Relaxed structures: Fm-3m CaO(100) on R-3m B6O(01-12)

5 cells of CaO(100) on 2 of B6O(01-12), with [031] along [2-201]; the film is strained by +0.3% and −4.3% in the plane and +1.2% along its normal. The learned potential PET-MAD placed the film on the substrate, for up to three pairs of terminations. DFT then relaxed up to 6 Å on each side of the interface, with the rest of the substrate held and the rest of the film rigid, and the same atoms of each slab alone.

The interface (120 B, 40 Ca and 60 O atoms), relaxed in r2SCAN+rVV10:
220
Lattice="5.1304 5.3727 0 -5.1304 5.3727 0 0 0 50.4" pbc="T T F"
B 0.871 2.69 6.816
B 0.871 8.063 6.816
B -2.884 3.498 7.083
B 2.247 3.498 7.083
B -2.883 7.252 7.077
B 2.248 7.252 7.077
O -5.011 5.375 7.389
O 0.12 5.375 7.389
B 0.741 1.202 7.742
B 0.742 4.173 7.742
B 0.741 6.574 7.742
B 0.742 9.546 7.742
B -1.82 2.689 8.178
B -0.175 2.688 8.209
B -1.82 8.062 8.178
B -0.175 8.061 8.209
B -2.814 4.124 8.681
B 2.316 4.124 8.681
B -2.81 6.624 8.678
B 2.32 6.624 8.678
O -2.192 5.373 9.133
O 2.939 5.373 9.133
B 0.782 1.81 9.443
B 0.782 3.564 9.445
B 0.782 7.183 9.443
B 0.782 8.937 9.445
B 2.293 2.687 9.693
B 2.293 8.06 9.693
B -1.467 5.373 10.425
B 3.664 5.373 10.425
B 0.052 0.896 10.655
B 0.05 4.478 10.657
B 0.052 6.269 10.655
B 0.05 9.851 10.657
O -2.131 2.687 11.008
O -2.131 8.059 11.008
B -1.494 3.961 11.448
B 3.636 3.961 11.448
B -1.494 6.784 11.448
B 3.636 6.784 11.448
B -4.153 5.373 11.886
B -2.465 5.373 11.919
B 0.977 5.373 11.886
B 2.665 5.373 11.919
B 0.006 1.412 12.356
B 0.006 3.961 12.356
B 0.006 6.784 12.356
B 0.006 9.334 12.356
O 0.632 2.686 12.805
O 0.632 8.059 12.805
B -1.533 4.483 13.147
B 3.597 4.483 13.147
B -1.533 6.263 13.147
B 3.597 6.263 13.147
B -0.016 5.373 13.396
B 5.115 5.373 13.396
B 1.341 2.686 14.115
B 1.341 8.059 14.115
B -2.272 3.576 14.364
B 2.858 3.576 14.364
B -2.272 7.169 14.364
B 2.858 7.169 14.364
O -4.437 5.373 14.706
O 0.693 5.373 14.706
B -3.811 4.098 15.155
B 1.319 4.098 15.155
B -3.811 6.647 15.155
B 1.319 6.647 15.155
B -1.34 2.686 15.592
B 0.348 2.686 15.625
B -1.34 8.059 15.592
B 0.348 8.059 15.625
B -2.311 4.098 16.062
B 2.819 4.098 16.062
B -2.311 6.647 16.062
B 2.819 6.647 16.062
O -1.685 5.373 16.511
O 3.445 5.373 16.511
B 1.28 1.796 16.853
B 1.28 3.576 16.853
B 1.28 7.169 16.853
B 1.28 8.949 16.853
B -2.333 2.686 17.102
B -2.333 8.059 17.102
B -0.976 5.373 17.821
B 4.154 5.373 17.821
B 0.541 0.89 18.07
B 0.541 4.483 18.07
B 0.541 6.263 18.07
B 0.541 9.855 18.07
O -1.624 2.686 18.412
O -1.624 8.059 18.412
B -0.998 1.412 18.861
B -0.998 3.961 18.861
B -0.998 6.784 18.861
B -0.998 9.334 18.861
B -3.657 5.373 19.298
B -1.969 5.373 19.331
B 1.473 5.373 19.298
B 3.161 5.373 19.331
B 0.502 1.412 19.768
B 0.502 3.961 19.768
B 0.502 6.784 19.768
B 0.502 9.334 19.768
O 1.151 2.686 20.185
O 1.109 8.054 20.251
B -1.035 4.473 20.535
B 4.094 4.487 20.571
B -1.031 6.262 20.566
B 4.082 6.258 20.568
B -4.65 5.373 20.798
B 0.48 5.373 20.81
B 1.859 2.69 21.492
B 1.826 8.043 21.564
B -1.764 3.555 21.723
B 3.363 3.581 21.818
B 3.33 7.149 21.804
B -1.748 7.198 21.798
O -3.918 5.367 22.08
O 1.182 5.374 22.123
B -3.278 4.122 22.534
B 1.799 4.1 22.545
B -3.297 6.631 22.517
B 1.792 6.628 22.654
B -0.809 2.674 22.93
B 0.844 2.655 22.943
B -0.827 8.08 23.084
B 0.847 8.078 23.114
B -1.718 4.151 23.374
B 3.325 4.14 23.536
B -1.763 6.602 23.479
B 3.357 6.587 23.543
O -1.125 5.378 23.836
O 3.881 5.349 24.035
B 1.804 3.423 24.133
B -3.149 3.56 24.133
B -3.299 7.206 24.119
B -1.813 2.749 24.319
B 1.846 7.244 24.405
B -1.852 8.037 24.614
O 1.434 6.783 25.723
O -1.447 8.094 26.037
Ca -0.617 5.728 26.063
Ca 2.586 4.908 26.363
Ca 0.527 9.414 26.358
Ca 1.464 1.684 26.73
Ca -1.492 2.778 26.83
O 0.52 3.845 26.847
O -0.566 0.625 26.881
O -2.598 4.933 26.881
O 0.501 9.128 29.044
Ca -0.518 0.562 29.127
O 1.55 1.709 29.125
O -1.582 2.729 29.137
Ca 0.511 3.88 29.115
Ca -2.565 4.92 29.111
O 2.562 4.9 29.102
O -0.512 6.028 29.195
Ca 1.508 7.025 29.205
Ca -1.535 8.113 29.15
O -0.522 0.6 31.542
Ca 1.531 1.675 31.542
Ca -1.548 2.749 31.542
O 0.504 3.824 31.542
O -2.574 4.898 31.542
Ca 2.557 4.898 31.542
Ca -0.522 5.973 31.542
O 1.531 7.047 31.542
O -1.548 8.122 31.542
Ca 0.505 9.196 31.542
Ca -0.522 0.6 33.968
O 1.531 1.675 33.968
O -1.548 2.749 33.968
Ca 0.504 3.824 33.968
Ca -2.574 4.898 33.968
O 2.557 4.898 33.968
O -0.522 5.973 33.968
Ca 1.531 7.047 33.968
Ca -1.548 8.122 33.968
O 0.505 9.196 33.968
O -0.522 0.6 36.393
Ca 1.531 1.675 36.393
Ca -1.548 2.749 36.393
O 0.504 3.824 36.393
O -2.574 4.898 36.393
Ca 2.557 4.898 36.393
Ca -0.522 5.973 36.393
O 1.531 7.047 36.393
O -1.548 8.122 36.393
Ca 0.505 9.196 36.393
Ca -0.522 0.6 38.819
O 1.531 1.675 38.819
O -1.548 2.749 38.819
Ca 0.504 3.824 38.819
Ca -2.574 4.898 38.819
O 2.557 4.898 38.819
O -0.522 5.973 38.819
Ca 1.531 7.047 38.819
Ca -1.548 8.122 38.819
O 0.505 9.196 38.819
O -0.522 0.601 41.222
Ca 1.533 1.677 41.234
Ca -1.545 2.751 41.234
O 0.504 3.824 41.222
O -2.574 4.899 41.222
Ca 2.559 4.9 41.234
Ca -0.519 5.975 41.234
O 1.53 7.048 41.222
O -1.548 8.122 41.222
Ca 0.507 9.198 41.234
Ca -0.522 0.6 43.635
O 1.53 1.673 43.595
O -1.548 2.748 43.595
Ca 0.504 3.823 43.635
Ca -2.574 4.898 43.635
O 2.556 4.897 43.595
O -0.522 5.971 43.595
Ca 1.53 7.047 43.635
Ca -1.548 8.121 43.635
O 0.504 9.195 43.595

The strained slab of Fm-3m CaO(100) alone (40 Ca and 40 O atoms), relaxed in r2SCAN+rVV10:
80
Lattice="5.1304 5.3727 0 -5.1304 5.3727 0 0 0 30.24" pbc="T T F"
O -0.511 0.568 6.705
Ca 1.541 1.643 6.68
Ca -1.537 2.718 6.68
O 0.515 3.792 6.705
O -2.563 4.867 6.705
Ca 2.568 4.867 6.68
Ca -0.511 5.941 6.68
O 1.541 7.016 6.705
O -1.537 8.09 6.705
Ca 0.515 9.165 6.68
Ca -0.511 0.569 9.069
O 1.541 1.643 9.058
O -1.537 2.718 9.058
Ca 0.515 3.792 9.069
Ca -2.563 4.867 9.069
O 2.567 4.867 9.058
O -0.511 5.941 9.058
Ca 1.541 7.016 9.069
Ca -1.537 8.091 9.069
O 0.515 9.165 9.058
O -0.51 0.569 11.479
Ca 1.542 1.643 11.479
Ca -1.537 2.718 11.479
O 0.516 3.792 11.479
O -2.563 4.867 11.479
Ca 2.568 4.867 11.479
Ca -0.51 5.942 11.479
O 1.542 7.016 11.479
O -1.537 8.091 11.479
Ca 0.516 9.165 11.479
Ca -0.51 0.569 13.904
O 1.542 1.643 13.904
O -1.537 2.718 13.904
Ca 0.516 3.792 13.904
Ca -2.563 4.867 13.904
O 2.568 4.867 13.904
O -0.51 5.942 13.904
Ca 1.542 7.016 13.904
Ca -1.537 8.091 13.904
O 0.516 9.165 13.904
O -0.51 0.569 16.33
Ca 1.542 1.643 16.33
Ca -1.537 2.718 16.33
O 0.516 3.792 16.33
O -2.563 4.867 16.33
Ca 2.568 4.867 16.33
Ca -0.51 5.942 16.33
O 1.542 7.016 16.33
O -1.537 8.091 16.33
Ca 0.516 9.165 16.33
Ca -0.51 0.569 18.755
O 1.542 1.643 18.755
O -1.537 2.718 18.755
Ca 0.516 3.792 18.755
Ca -2.563 4.867 18.755
O 2.568 4.867 18.755
O -0.51 5.942 18.755
Ca 1.542 7.016 18.755
Ca -1.537 8.091 18.755
O 0.516 9.165 18.755
O -0.511 0.569 21.158
Ca 1.544 1.645 21.171
Ca -1.534 2.72 21.171
O 0.515 3.793 21.158
O -2.563 4.867 21.158
Ca 2.57 4.869 21.171
Ca -0.508 5.943 21.171
O 1.542 7.017 21.158
O -1.537 8.091 21.158
Ca 0.518 9.167 21.171
O 1.541 1.642 23.531
O -1.537 2.716 23.531
O 2.567 4.865 23.531
O -0.511 5.94 23.531
O 0.515 9.164 23.531
Ca -0.511 0.569 23.572
Ca 0.516 3.792 23.572
Ca -2.563 4.867 23.572
Ca 1.541 7.016 23.572
Ca -1.537 8.09 23.572
